Relaxed structures: P3121 BaZnO2(10-12) on F-43m LiAlSi(110)

1 cell of BaZnO2(10-12) on 3 of LiAlSi(110), with [1-210] along [001]; the film is strained by +3.0% and +0.8% in the plane and −1.6% along its normal. The learned potential PET-MAD placed the film on the substrate, for up to three pairs of terminations. DFT then relaxed up to 6 Å on each side of the interface, with the rest of the substrate held and the rest of the film rigid, and the same atoms of each slab alone.

The interface (33 Al, 21 Ba, 33 Li, 42 O, 33 Si and 21 Zn atoms), relaxed in r2SCAN+rVV10:
183
Lattice="0 5.9088 0 -12.5344 0 0 0 0 56" pbc="T T F"
Li -12.532 0.161 7.285
Li -8.354 0.161 7.285
Li -4.176 0.161 7.285
Si -10.444 4.47 7.535
Si -6.266 4.47 7.535
Si -2.087 4.47 7.535
Al -12.533 3.345 8.072
Al -8.355 3.345 8.072
Al -4.177 3.345 8.072
Al -10.441 5.857 9.64
Al -6.263 5.857 9.64
Al -2.085 5.857 9.64
Si -12.531 1.431 9.672
Si -8.353 1.431 9.672
Si -4.175 1.431 9.672
Li -10.444 2.922 9.738
Li -6.266 2.922 9.738
Li -2.088 2.922 9.738
Li -12.533 0.005 11.774
Li -8.355 0.005 11.774
Li -4.177 0.005 11.774
Al -12.532 2.965 11.763
Al -8.354 2.965 11.763
Al -4.176 2.965 11.763
Si -10.443 4.444 11.789
Si -6.265 4.444 11.789
Si -2.087 4.444 11.789
Al -10.445 0 13.849
Al -6.267 0 13.849
Al -2.089 0 13.849
Si -8.356 1.477 13.849
Si -4.178 1.477 13.849
Si 0 1.477 13.849
Li -10.445 2.954 13.849
Li -6.267 2.954 13.849
Li -2.089 2.954 13.849
Li -8.356 0 15.939
Li -4.178 0 15.939
Li 0 0 15.939
Al -8.356 2.954 15.939
Al -4.178 2.954 15.939
Al 0 2.954 15.939
Si -10.445 4.432 15.939
Si -6.267 4.432 15.939
Si -2.089 4.432 15.939
Al -10.445 0 18.028
Al -6.267 0 18.028
Al -2.089 0 18.028
Si -8.356 1.477 18.028
Si -4.178 1.477 18.028
Si 0 1.477 18.028
Li -10.445 2.954 18.028
Li -6.267 2.954 18.028
Li -2.089 2.954 18.028
Li -8.356 0 20.117
Li -4.178 0 20.117
Li 0 0 20.117
Al -8.356 2.954 20.117
Al -4.178 2.954 20.117
Al 0 2.954 20.117
Si -10.445 4.432 20.117
Si -6.267 4.432 20.117
Si -2.089 4.432 20.117
Al -10.445 0 22.206
Al -6.267 0 22.206
Al -2.089 0 22.206
Si -8.356 1.477 22.206
Si -4.178 1.477 22.206
Si 0 1.477 22.206
Li -10.445 2.954 22.206
Li -6.267 2.954 22.206
Li -2.089 2.954 22.206
Al -8.343 2.971 24.246
Li -8.343 5.874 24.241
Li -4.167 0.01 24.313
Li -0.01 0.062 24.273
Al -4.168 2.944 24.312
Al -0.013 2.908 24.313
Si -10.475 4.441 24.302
Si -6.245 4.428 24.274
Si -2.071 4.433 24.374
Si -8.277 1.466 26.236
Li -10.36 2.873 26.346
Al -10.298 0.038 26.401
Si -4.231 1.473 26.421
Li -6.225 2.996 26.366
Al -6.258 5.897 26.369
Al -2.225 0.038 26.527
Si -0.009 1.436 26.492
Li -2.187 2.895 26.476
Li -12.494 4.596 26.555
Al -8.267 2.964 28.218
Si -10.316 4.422 28.376
Al -12.442 2.96 28.536
Al -4.26 3.001 28.512
Si -6.271 4.494 28.467
Li -8.297 0.217 28.62
Si -2.179 4.394 28.586
Li -4.387 0.372 28.931
O -8.012 1.784 29.571
O -4.616 1.965 29.943
O -12.189 2.288 30.112
Zn -6.407 2.75 30.215
Ba -12.357 5.718 30.411
Zn -2.949 4.907 30.867
Ba -9.74 2.562 31.236
Ba -6.646 5.674 31.743
Zn -0.284 2.793 31.907
O -1.878 3.755 32.072
O -6.768 3.039 32.153
O -4.048 5.594 32.313
O -11.373 4.173 32.51
O -12.05 1.202 32.698
Ba -4.058 2.492 32.724
O -8.852 0.707 32.972
Zn -10.593 5.783 33.183
Zn -7.502 2.076 33.69
Ba -1.259 5.477 33.857
Zn -4.434 5.696 34.347
O -6.105 0.783 34.382
Ba -10.98 2.592 34.734
O -3.022 1.106 35.089
O -10.897 5.882 35.138
O -3.901 4.044 35.157
O -8.292 2.859 35.251
Ba -8.356 5.514 35.607
O -0.682 3.693 35.666
Zn -2.414 2.807 35.811
Ba -5.618 2.502 36.478
Zn -11.856 4.983 36.482
Zn -8.78 2.786 37.201
O -10.518 3.636 37.29
Ba -2.793 5.537 37.394
O -2.815 2.899 37.773
O -8.269 1.065 37.89
O -7.337 4.042 37.882
O -0.124 5.813 38.003
O -5.048 0.738 38.419
Ba -0.188 2.56 38.36
Zn -6.78 5.761 38.564
Zn -3.688 2.029 39.234
Ba -9.984 5.456 39.231
O -2.35 0.682 40.042
Zn -0.612 5.74 39.953
Ba -7.159 2.582 40.147
O -7.181 5.854 40.526
O -11.702 1.087 40.634
O -0.1 4.019 40.642
O -4.49 2.859 40.756
Ba -4.554 5.514 41.112
O -9.414 3.693 41.171
Zn -11.146 2.807 41.316
Ba -1.816 2.502 41.983
Zn -8.053 4.983 41.987
Zn -4.977 2.786 42.706
O -6.715 3.636 42.794
Ba -11.525 5.537 42.899
O -11.547 2.899 43.278
O -4.466 1.065 43.394
O -3.534 4.042 43.387
O -8.89 5.86 43.459
Ba -8.939 2.599 43.901
O -1.342 0.83 44.053
Zn -3.017 5.741 44.093
Zn -12.378 2.059 44.781
Ba -6.213 5.492 44.769
Zn -9.367 5.75 45.407
O -11.093 0.685 45.526
Ba -3.157 2.511 45.538
O -3.571 5.872 46.046
O -7.891 1.068 46.144
O -8.876 4.06 46.123
O -0.592 3.07 46.201
Ba -0.892 5.573 46.749
Zn -7.49 2.724 47.028
O -5.966 4.073 47.028
Zn -4.228 4.658 47.382
Ba -10.627 2.375 47.55
O -2.73 3.758 48.007
Zn -1.398 2.578 48.276
Ba -7.822 5.291 48.376
O -0.19 1.321 48.589
O -8.368 2.892 48.723

The strained slab of P3121 BaZnO2(10-12) alone (21 Ba, 42 O and 21 Zn atoms), relaxed in r2SCAN+rVV10:
84
Lattice="0 5.9088 0 -12.5344 0 0 0 0 32" pbc="T T F"
O -7.035 1.316 6.604
O -11.472 2.133 6.595
Zn -5.833 2.577 6.908
Ba -12.061 5.694 6.892
O -4.519 3.765 7.176
Ba -9.138 2.457 7.579
Zn -3.047 4.684 7.824
Zn -12.314 2.823 8.18
O -1.286 4.164 8.177
Ba -6.412 5.57 8.486
O -10.881 4.153 8.89
O -6.618 3.046 9.018
O -3.75 5.852 9.192
O -12.085 1.175 9.267
O -8.797 0.781 9.589
Ba -4.113 2.512 9.674
Zn -10.523 5.821 9.771
Zn -7.474 2.06 10.401
Ba -1.167 5.521 10.477
O -6.027 0.766 11.143
Zn -4.341 5.725 11.149
Ba -10.893 2.643 11.267
O -10.899 5.823 11.731
O -3.847 4.019 11.845
O -2.933 1.088 11.866
O -8.243 2.858 11.961
Ba -8.307 5.513 12.317
O -0.632 3.692 12.377
Zn -2.364 2.806 12.521
Ba -5.569 2.501 13.188
Zn -11.806 4.982 13.192
Zn -8.73 2.785 13.911
O -10.468 3.635 14
Ba -2.743 5.535 14.104
O -2.766 2.898 14.484
O -8.219 1.064 14.6
O -7.287 4.041 14.592
O -0.074 5.812 14.713
O -4.998 0.737 15.129
Ba -0.138 2.559 15.07
Zn -6.73 5.76 15.274
Zn -3.638 2.027 15.944
Ba -9.934 5.455 15.941
Zn -0.562 5.739 16.663
O -2.3 0.681 16.752
Ba -7.109 2.581 16.857
O -7.132 5.853 17.236
O -11.653 1.086 17.345
O -0.051 4.018 17.352
O -4.44 2.858 17.466
Ba -4.504 5.513 17.822
O -9.364 3.692 17.881
Zn -11.096 2.806 18.026
Ba -1.766 2.501 18.693
Zn -8.004 4.982 18.697
Zn -4.928 2.785 19.416
O -6.666 3.635 19.505
Ba -11.475 5.535 19.609
O -11.498 2.898 19.988
O -4.417 1.064 20.105
O -3.484 4.041 20.097
O -8.841 5.859 20.169
Ba -8.889 2.598 20.611
O -1.292 0.829 20.763
Zn -2.967 5.74 20.803
Zn -12.328 2.058 21.491
Ba -6.163 5.491 21.479
Zn -9.317 5.749 22.117
O -11.044 0.684 22.236
Ba -3.107 2.51 22.248
O -8.826 4.059 22.833
O -3.522 5.871 22.756
O -7.841 1.067 22.854
O -0.543 3.069 22.911
Ba -0.843 5.572 23.46
Zn -7.44 2.723 23.738
O -5.917 4.072 23.738
Zn -4.178 4.657 24.092
Ba -10.578 2.374 24.26
O -2.681 3.757 24.717
Zn -1.349 2.577 24.986
Ba -7.772 5.29 25.086
O -0.141 1.32 25.299
O -8.318 2.891 25.433

The interface (33 Al, 21 Ba, 33 Li, 42 O, 33 Si and 21 Zn atoms), relaxed in r2SCAN+rVV10:
183
Lattice="0 5.9088 0 -12.5344 0 0 0 0 56" pbc="T T F"
Li -12.532 0.161 7.079
Li -8.354 0.161 7.079
Li -4.176 0.161 7.079
Si -10.444 4.47 7.33
Si -6.266 4.47 7.33
Si -2.087 4.47 7.33
Al -12.533 3.345 7.867
Al -8.355 3.345 7.867
Al -4.177 3.345 7.867
Al -10.441 5.857 9.435
Al -6.263 5.857 9.435
Al -2.085 5.857 9.435
Si -12.531 1.431 9.466
Si -8.353 1.431 9.466
Si -4.175 1.431 9.466
Li -10.444 2.922 9.533
Li -6.266 2.922 9.533
Li -2.088 2.922 9.533
Li -12.533 0.005 11.569
Li -8.355 0.005 11.569
Li -4.177 0.005 11.569
Al -12.532 2.965 11.558
Al -8.354 2.965 11.558
Al -4.176 2.965 11.558
Si -10.443 4.444 11.584
Si -6.265 4.444 11.584
Si -2.087 4.444 11.584
Al -10.445 0 13.644
Al -6.267 0 13.644
Al -2.089 0 13.644
Si -8.356 1.477 13.644
Si -4.178 1.477 13.644
Si 0 1.477 13.644
Li -10.445 2.954 13.644
Li -6.267 2.954 13.644
Li -2.089 2.954 13.644
Li -8.356 0 15.733
Li -4.178 0 15.733
Li 0 0 15.733
Al -8.356 2.954 15.733
Al -4.178 2.954 15.733
Al 0 2.954 15.733
Si -10.445 4.432 15.733
Si -6.267 4.432 15.733
Si -2.089 4.432 15.733
Al -10.445 0 17.822
Al -6.267 0 17.822
Al -2.089 0 17.822
Si -8.356 1.477 17.822
Si -4.178 1.477 17.822
Si 0 1.477 17.822
Li -10.445 2.954 17.822
Li -6.267 2.954 17.822
Li -2.089 2.954 17.822
Li -8.356 0 19.912
Li -4.178 0 19.912
Li 0 0 19.912
Al -8.356 2.954 19.912
Al -4.178 2.954 19.912
Al 0 2.954 19.912
Si -10.445 4.432 19.912
Si -6.267 4.432 19.912
Si -2.089 4.432 19.912
Al -10.445 0 22.001
Al -6.267 0 22.001
Al -2.089 0 22.001
Si -8.356 1.477 22.001
Si -4.178 1.477 22.001
Si 0 1.477 22.001
Li -10.445 2.954 22.001
Li -6.267 2.954 22.001
Li -2.089 2.954 22.001
Al -8.364 2.972 24.039
Li -0.004 0.015 24.113
Al -4.199 2.941 24.098
Al -12.531 2.969 24.1
Si -10.455 4.449 24.116
Si -6.279 4.428 24.075
Si -2.088 4.423 24.095
Li -8.361 5.905 24.052
Li -4.192 5.892 24.073
Si -8.352 1.507 26.06
Li -6.258 2.964 26.146
Al -10.389 0.036 26.231
Al -2.137 0.003 26.171
Si -4.226 1.401 26.177
Si -0.02 1.531 26.215
Li -2.193 2.908 26.157
Al -6.287 5.884 26.167
Li -10.442 3.024 26.252
Li -12.457 5.816 28.015
Al -4.282 2.929 28.149
Al -8.286 2.968 28.102
Al -12.492 3.155 28.225
Si -2.207 4.408 28.186
Li -8.194 0.163 28.255
Si -6.242 4.434 28.33
Si -10.319 4.503 28.421
Li -4.397 0.3 28.855
O -8.077 1.662 29.32
O -2.804 5.326 29.511
O -4.498 2.035 29.729
Zn -6.427 2.401 30.014
Ba -1.694 1.521 30.483
Zn -11.966 4.311 30.483
Ba -10.258 1.59 30.644
Zn -3.639 4.416 30.96
O -12.388 0.014 31.602
Ba -7.282 5.108 31.597
O -7.073 2.525 31.937
O -2.543 3.235 31.982
O -11.25 3.38 32.149
O -4.763 5.286 32.198
O -9.359 0.311 32.793
Ba -4.65 2.032 32.763
Zn -10.984 5.16 32.829
Zn -8.002 1.654 33.424
Ba -1.655 4.949 33.539
Zn -4.965 5.241 34.193
O -6.667 0.302 34.266
Ba -11.407 2.101 34.371
O -11.553 5.381 34.722
O -3.465 0.619 34.842
O -8.792 2.401 35.004
O -4.417 3.592 34.981
O -1.181 3.235 35.419
Ba -8.856 5.056 35.36
Zn -2.913 2.349 35.564
Ba -6.117 2.043 36.231
Zn -12.355 4.525 36.235
Zn -9.279 2.328 36.954
O -11.017 3.178 37.043
Ba -3.292 5.078 37.147
O -3.315 2.441 37.526
O -8.768 0.607 37.643
O -7.836 3.583 37.635
O -0.623 5.355 37.756
Ba -0.687 2.102 38.113
O -5.547 0.28 38.172
Zn -7.279 5.303 38.316
Zn -4.187 1.57 38.987
Ba -10.483 4.998 38.983
Zn -1.111 5.282 39.706
O -2.849 0.224 39.795
Ba -7.658 2.124 39.899
O -7.681 5.395 40.279
O -12.202 0.629 40.387
O -0.6 3.561 40.395
O -4.989 2.401 40.508
O -9.913 3.235 40.924
Ba -5.053 5.056 40.865
Zn -11.645 2.349 41.069
Ba -2.315 2.043 41.736
Zn -8.553 4.525 41.74
Zn -5.477 2.328 42.459
O -7.215 3.178 42.547
Ba -12.024 5.078 42.652
O -12.046 2.441 43.031
O -4.965 0.607 43.147
O -4.033 3.583 43.14
O -9.401 5.353 43.235
Ba -9.453 2.082 43.513
O -1.734 0.254 43.662
Zn -3.475 5.288 43.818
Zn -0.407 1.591 44.463
Ba -6.64 5.063 44.628
Zn -9.794 5.348 45.245
O -11.566 0.268 45.281
Ba -3.861 2.122 45.405
O -8.405 0.754 45.752
O -9.378 3.558 45.834
O -3.84 5.198 45.769
O -1.224 2.164 46.1
Zn -7.82 2.46 46.201
Ba -1.245 5.278 46.344
O -6.112 3.086 46.487
Ba -11.136 2.239 47.147
Zn -4.701 4.522 47.378
O -3.598 2.893 47.981
Zn -1.797 2.923 48.052
O -0.211 3.748 48.244
O -5.509 5.59 48.612
Ba -5.705 1.901 48.938

The strained slab of P3121 BaZnO2(10-12) alone (21 Ba, 42 O and 21 Zn atoms), relaxed in r2SCAN+rVV10:
84
Lattice="0 5.9088 0 -12.5344 0 0 0 0 33.6" pbc="T T F"
O -7.331 0.975 7.117
Zn -5.881 1.951 7.287
O -1.744 4.857 7.506
O -4.312 2.691 7.688
Ba -1.676 1.583 7.843
Ba -9.409 1.97 8.244
Zn -3.294 4.229 8.49
Zn -0.207 4.561 8.492
Ba -6.909 5.155 9.118
O -11.269 3.649 9.242
O -12.425 0.424 9.427
O -7.296 2.718 9.599
O -4.348 5.326 9.736
O -2.231 3.019 9.766
O -9.221 0.315 10.15
Ba -4.623 2.144 10.334
Zn -10.917 5.324 10.257
Zn -7.965 1.649 11.037
Ba -1.764 5.087 11.177
Ba -11.628 2.201 11.614
O -6.606 0.303 11.724
Zn -4.904 5.29 11.72
O -11.52 5.311 12.189
O -3.531 0.657 12.466
O -8.81 2.416 12.545
O -4.422 3.635 12.532
Ba -8.874 5.071 12.901
O -1.199 3.25 12.96
Zn -2.931 2.364 13.105
Ba -6.135 2.059 13.772
Zn -12.373 4.54 13.776
Zn -9.297 2.343 14.495
O -11.035 3.194 14.584
Ba -3.31 5.093 14.688
O -3.333 2.456 15.067
O -8.786 0.622 15.184
O -7.854 3.599 15.176
O -0.641 5.37 15.297
O -5.565 0.295 15.713
Ba -0.705 2.117 15.654
Zn -7.297 5.318 15.857
Zn -4.205 1.585 16.528
Ba -10.501 5.013 16.524
Zn -1.129 5.297 17.247
O -2.867 0.239 17.336
Ba -7.676 2.139 17.44
O -7.699 5.411 17.82
O -12.22 0.644 17.928
O -0.618 3.576 17.936
O -5.007 2.416 18.049
Ba -5.071 5.071 18.406
O -9.931 3.25 18.465
Zn -11.663 2.364 18.61
Ba -2.333 2.059 19.277
Zn -8.571 4.54 19.281
Zn -5.495 2.343 20
O -7.233 3.194 20.088
Ba -12.042 5.093 20.193
O -12.064 2.456 20.572
O -4.983 0.622 20.688
O -4.051 3.599 20.681
O -9.419 5.369 20.776
Ba -9.471 2.097 21.054
O -1.752 0.269 21.203
Zn -3.493 5.303 21.359
Zn -0.425 1.606 22.005
Ba -6.658 5.078 22.169
O -11.584 0.283 22.822
Zn -9.812 5.363 22.786
Ba -3.879 2.137 22.946
O -8.423 0.769 23.293
O -3.858 5.213 23.31
O -9.396 3.573 23.375
O -1.242 2.179 23.641
Zn -7.838 2.475 23.742
Ba -1.263 5.293 23.885
O -6.13 3.101 24.028
Ba -11.154 2.254 24.688
Zn -4.719 4.537 24.919
O -3.616 2.908 25.522
Zn -1.815 2.938 25.593
O -0.229 3.763 25.785
O -5.527 5.605 26.152
Ba -5.723 1.916 26.48

The interface (33 Al, 21 Ba, 33 Li, 42 O, 33 Si and 21 Zn atoms), relaxed in r2SCAN+rVV10:
183
Lattice="0 5.9088 0 -12.5344 0 0 0 0 56" pbc="T T F"
Li -12.532 0.161 6.987
Li -8.354 0.161 6.987
Li -4.176 0.161 6.987
Si -10.444 4.47 7.237
Si -6.266 4.47 7.237
Si -2.087 4.47 7.237
Al -12.533 3.345 7.774
Al -8.355 3.345 7.774
Al -4.177 3.345 7.774
Al -10.441 5.857 9.342
Al -6.263 5.857 9.342
Al -2.085 5.857 9.342
Si -12.531 1.431 9.374
Si -8.353 1.431 9.374
Si -4.175 1.431 9.374
Li -10.444 2.922 9.44
Li -6.266 2.922 9.44
Li -2.088 2.922 9.44
Li -12.533 0.005 11.476
Li -8.355 0.005 11.476
Li -4.177 0.005 11.476
Al -12.532 2.965 11.465
Al -8.354 2.965 11.465
Al -4.176 2.965 11.465
Si -10.443 4.444 11.491
Si -6.265 4.444 11.491
Si -2.087 4.444 11.491
Al -10.445 0 13.552
Al -6.267 0 13.552
Al -2.089 0 13.552
Si -8.356 1.477 13.552
Si -4.178 1.477 13.552
Si 0 1.477 13.552
Li -10.445 2.954 13.552
Li -6.267 2.954 13.552
Li -2.089 2.954 13.552
Li -8.356 0 15.641
Li -4.178 0 15.641
Li 0 0 15.641
Al -8.356 2.954 15.641
Al -4.178 2.954 15.641
Al 0 2.954 15.641
Si -10.445 4.432 15.641
Si -6.267 4.432 15.641
Si -2.089 4.432 15.641
Al -10.445 0 17.73
Al -6.267 0 17.73
Al -2.089 0 17.73
Si -8.356 1.477 17.73
Si -4.178 1.477 17.73
Si 0 1.477 17.73
Li -10.445 2.954 17.73
Li -6.267 2.954 17.73
Li -2.089 2.954 17.73
Li -8.356 0 19.819
Li -4.178 0 19.819
Li 0 0 19.819
Al -8.356 2.954 19.819
Al -4.178 2.954 19.819
Al 0 2.954 19.819
Si -10.445 4.432 19.819
Si -6.267 4.432 19.819
Si -2.089 4.432 19.819
Al -10.445 0 21.908
Al -6.267 0 21.908
Al -2.089 0 21.908
Si -8.356 1.477 21.908
Si -4.178 1.477 21.908
Si 0 1.477 21.908
Li -10.445 2.954 21.908
Li -6.267 2.954 21.908
Li -2.089 2.954 21.908
Li -12.522 0.048 24.028
Al -8.352 2.921 24.007
Al -12.523 2.99 24.002
Al -4.193 2.965 23.967
Si -10.446 4.446 24.02
Si -6.278 4.41 23.994
Si -2.072 4.454 23.996
Li -8.344 5.9 23.999
Li -4.196 5.887 23.963
Si -4.201 1.464 25.992
Li -2.203 2.966 26.032
Al -2.141 0.039 26.08
Si -8.319 1.414 26.093
Li -10.294 2.992 26.112
Li -6.241 2.968 26.127
Al -6.227 5.808 26.134
Si -12.528 1.555 26.173
Al -10.485 5.906 26.16
Al -0.026 3.53 27.709
Al -8.188 2.93 28.148
Al -4.124 2.872 28.099
Li -8.151 0.05 28.215
Li -4.233 0.161 28.159
Si -2.224 4.498 28.179
Si -6.138 4.346 28.327
Si -10.169 4.524 28.279
Li -0.344 0.32 28.422
O -11.577 3.835 29.221
O -3.865 1.685 29.431
Zn -2.445 0.35 29.984
Ba -10.6 1.707 30.214
O -0.455 0.52 30.28
Ba -6.077 0.984 30.732
Zn -12.228 4.678 30.877
Ba -3.151 3.465 31.536
O -3.16 0.187 31.929
Zn -8.911 0.009 31.968
O -10.735 5.53 31.965
O -8.577 1.94 32.245
O -0.457 3.507 32.232
O -7.292 5.116 32.369
O -5.328 2.446 32.791
Zn -7.121 3.269 32.828
Ba -0.685 0.722 32.867
Zn -4.02 1.075 33.45
Ba -10.271 3.547 33.654
O -2.586 2.407 34.214
Zn -0.936 3.435 34.209
Ba -7.344 0.645 34.586
O -7.456 3.241 34.844
O -12.022 2.095 34.949
O -4.744 0.323 35.071
O -0.368 5.036 35.058
Ba -4.808 3.576 35.427
O -9.667 5.398 35.487
Zn -11.399 0.375 35.631
Ba -2.069 0.68 36.298
Zn -8.307 4.108 36.302
Zn -5.231 0.396 37.021
O -6.969 5.454 37.11
Ba -11.779 3.554 37.214
O -11.801 0.282 37.594
O -4.72 2.117 37.71
O -3.788 5.049 37.702
O -9.11 3.277 37.823
Ba -9.174 0.622 38.18
O -1.499 2.443 38.239
Zn -3.231 3.329 38.384
Zn -0.139 1.153 39.055
Ba -6.435 3.634 39.051
Zn -9.597 3.35 39.773
O -11.335 2.5 39.862
Ba -3.61 0.6 39.967
O -3.632 3.237 40.346
O -8.154 2.094 40.455
O -9.086 5.071 40.462
O -0.941 0.323 40.576
Ba -1.005 3.576 40.932
O -5.865 5.398 40.991
Zn -7.597 0.375 41.136
Ba -10.801 0.68 41.803
Zn -4.505 4.108 41.807
Zn -1.429 0.396 42.526
O -3.167 5.454 42.615
Ba -7.976 3.554 42.719
O -7.998 0.282 43.098
O -0.918 2.117 43.215
O -12.52 5.049 43.207
O -5.354 3.282 43.3
Ba -5.408 0.647 43.593
O -10.266 2.378 43.82
Zn -11.966 3.333 43.881
Zn -8.861 1.135 44.57
Ba -2.577 3.567 44.769
O -7.533 2.551 45.316
Zn -5.747 3.389 45.276
Ba -12.3 0.576 45.397
O -12.408 3.359 45.811
O -4.44 2.015 45.915
O -5.296 5.14 45.899
O -9.47 0.132 46.07
Zn -3.742 0.316 46.299
Ba -9.8 3.554 46.483
O -2.013 5.631 46.581
Ba -6.982 0.968 47.214
Zn -0.551 4.085 47.461
O -11.84 5.642 47.933
Zn -10.272 0.669 47.975
O -9.028 1.913 48.325
O -1.349 3.067 48.734
Ba -1.413 0.81 49.003

The strained slab of P3121 BaZnO2(10-12) alone (21 Ba, 42 O and 21 Zn atoms), relaxed in r2SCAN+rVV10:
84
Lattice="0 5.9088 0 -12.5344 0 0 0 0 33.6" pbc="T T F"
Ba -11.368 0.837 6.883
O -11.415 3.126 7.094
O -3.749 1.942 7.524
Zn -2.502 0.697 7.878
O -0.916 5.695 7.932
Zn -12.226 4.099 8.401
Ba -5.786 0.978 8.647
O -10.765 5.68 9.287
Ba -2.961 3.576 9.396
Zn -9.023 0.344 9.557
O -3.271 0.172 9.775
O -8.312 2.042 9.936
O -7.462 5.178 9.965
O -0.358 3.387 10.057
Ba -0.47 0.588 10.485
O -5.225 2.567 10.515
Zn -7.009 3.416 10.573
Ba -10.184 3.584 11.076
Zn -3.91 1.167 11.271
O -2.513 2.425 12.017
Zn -0.799 3.351 11.998
Ba -7.348 0.659 12.273
O -7.38 3.291 12.549
O -11.847 2.112 12.617
O -0.335 5.064 12.729
O -4.709 0.33 12.785
Ba -4.773 3.584 13.141
O -9.633 5.405 13.2
Zn -11.365 0.383 13.345
Ba -2.035 0.688 14.012
Zn -8.273 4.115 14.016
Zn -5.197 0.403 14.735
O -6.935 5.461 14.824
Ba -11.745 3.561 14.928
O -11.767 0.29 15.307
O -4.686 2.124 15.424
O -3.754 5.056 15.416
O -9.075 3.285 15.537
Ba -9.139 0.629 15.893
O -1.465 2.451 15.953
Zn -3.197 3.337 16.097
Zn -0.105 1.161 16.768
Ba -6.401 3.642 16.764
Zn -9.563 3.358 17.487
O -11.301 2.507 17.576
Ba -3.576 0.607 17.68
O -3.598 3.244 18.06
O -8.12 2.102 18.168
O -9.052 5.079 18.176
O -0.907 0.33 18.289
Ba -0.971 3.584 18.646
O -5.831 5.405 18.705
Zn -7.563 0.383 18.85
Ba -10.767 0.688 19.517
Zn -4.471 4.115 19.521
Zn -1.394 0.403 20.239
O -3.132 5.461 20.328
Ba -7.942 3.561 20.433
O -7.964 0.29 20.812
O -0.883 2.124 20.928
O -12.485 5.056 20.921
O -5.32 3.29 21.014
Ba -5.374 0.654 21.306
O -10.232 2.385 21.534
Zn -11.932 3.341 21.595
Zn -8.827 1.143 22.284
Ba -2.543 3.575 22.483
O -7.499 2.558 23.03
Zn -5.713 3.396 22.989
Ba -12.266 0.583 23.111
O -12.374 3.367 23.524
O -4.406 2.023 23.629
O -5.262 5.148 23.612
O -9.436 0.14 23.783
Zn -3.708 0.323 24.012
Ba -9.766 3.562 24.196
O -1.978 5.639 24.294
Ba -6.948 0.976 24.928
Zn -0.516 4.092 25.175
O -11.806 5.65 25.647
Zn -10.237 0.677 25.689
O -8.994 1.921 26.038
O -1.315 3.074 26.447
Ba -1.379 0.817 26.717
